Relaxed point defects in Fe4Al4NiMn (R3m)

Each is one defect in a periodic cell, named by the atoms that it adds and removes. Nearby atoms may have rearranged, and its site needn't be the most stable one. Unless it was free, the lattice is the bulk crystal's, which may come from another functional.

One Fe vacancy (Al28Fe27Mn7Ni7, net moment 89.9 μB), relaxed in r2SCAN:
69
Lattice="-2.0614 -5.9507 8.5076 -6.1842 -1.1901 -8.5076 4.1228 -4.7606 -8.5076" pbc="T T T"
Fe -2.061 -5.951 -16.873
Al -2.061 -5.951 -12.166
Mn -2.021 -8.267 -11.058
Mn -4.087 -4.827 -11.058
Mn -0.076 -4.758 -11.058
Al -4.111 -7.19 -10.088
Al 0.037 -7.106 -10.088
Al -2.11 -3.556 -10.088
Fe -2.061 -5.951 -9.471
Fe -4.122 -9.572 -9.337
Fe 2.105 -5.924 -9.337
Fe -4.167 -2.356 -9.337
Fe -1.992 -8.295 -8.522
Fe -4.126 -4.838 -8.522
Fe -0.065 -4.719 -8.522
Fe -4.089 -7.29 -7.584
Fe 0.112 -7.037 -7.584
Fe -2.208 -3.525 -7.584
Al -2.061 -5.951 -6.898
Al -4.164 -9.737 -6.744
Al 2.269 -5.879 -6.744
Al -4.289 -2.236 -6.744
Fe -2.137 -8.373 -6.112
Fe 0.074 -4.806 -6.112
Fe -4.121 -4.674 -6.112
Al -2.108 -10.712 -5.103
Al -0.016 -7.178 -5.118
Al -4.146 -7.108 -5.118
Al -2.021 -3.566 -5.118
Al 2.085 -3.61 -5.103
Al -6.162 -3.53 -5.103
Ni -2.061 -5.951 -4.318
Ni -4.144 -9.484 -4.201
Ni -0.009 -9.527 -4.248
Ni 2.04 -5.988 -4.201
Ni -6.184 -5.94 -4.248
Ni -4.08 -2.38 -4.201
Ni 0.009 -2.386 -4.248
Al -6.207 -8.334 -3.502
Al -2.058 -8.317 -3.549
Al 2.076 -8.349 -3.502
Al -4.112 -4.771 -3.549
Al -0.014 -4.764 -3.549
Al -2.053 -1.169 -3.502
Mn -4.118 -7.159 -2.533
Mn 0.013 -7.127 -2.533
Mn -2.08 -3.566 -2.533
Al -0.047 -9.513 -1.641
Al -2.061 -5.951 -1.643
Al -6.154 -5.915 -1.641
Al 0.016 -2.425 -1.641
Fe -2.097 -8.312 -0.927
Fe 0.001 -4.801 -0.927
Fe -4.089 -4.74 -0.927
Fe -0.034 -7.162 0.023
Fe -4.124 -7.101 0.023
Fe -2.026 -3.589 0.023
Fe -0.101 -9.523 0.88
Fe -2.061 -5.951 0.897
Fe -6.135 -5.862 0.88
Fe 0.052 -2.467 0.88
Al -2.144 -8.326 1.662
Al 0.037 -4.834 1.662
Al -4.077 -4.692 1.662
Fe 0.009 -7.217 2.444
Fe -4.193 -7.11 2.444
Fe -2 -3.525 2.444
Al -2.061 -5.951 3.402
Mn -2.061 -5.951 6.05
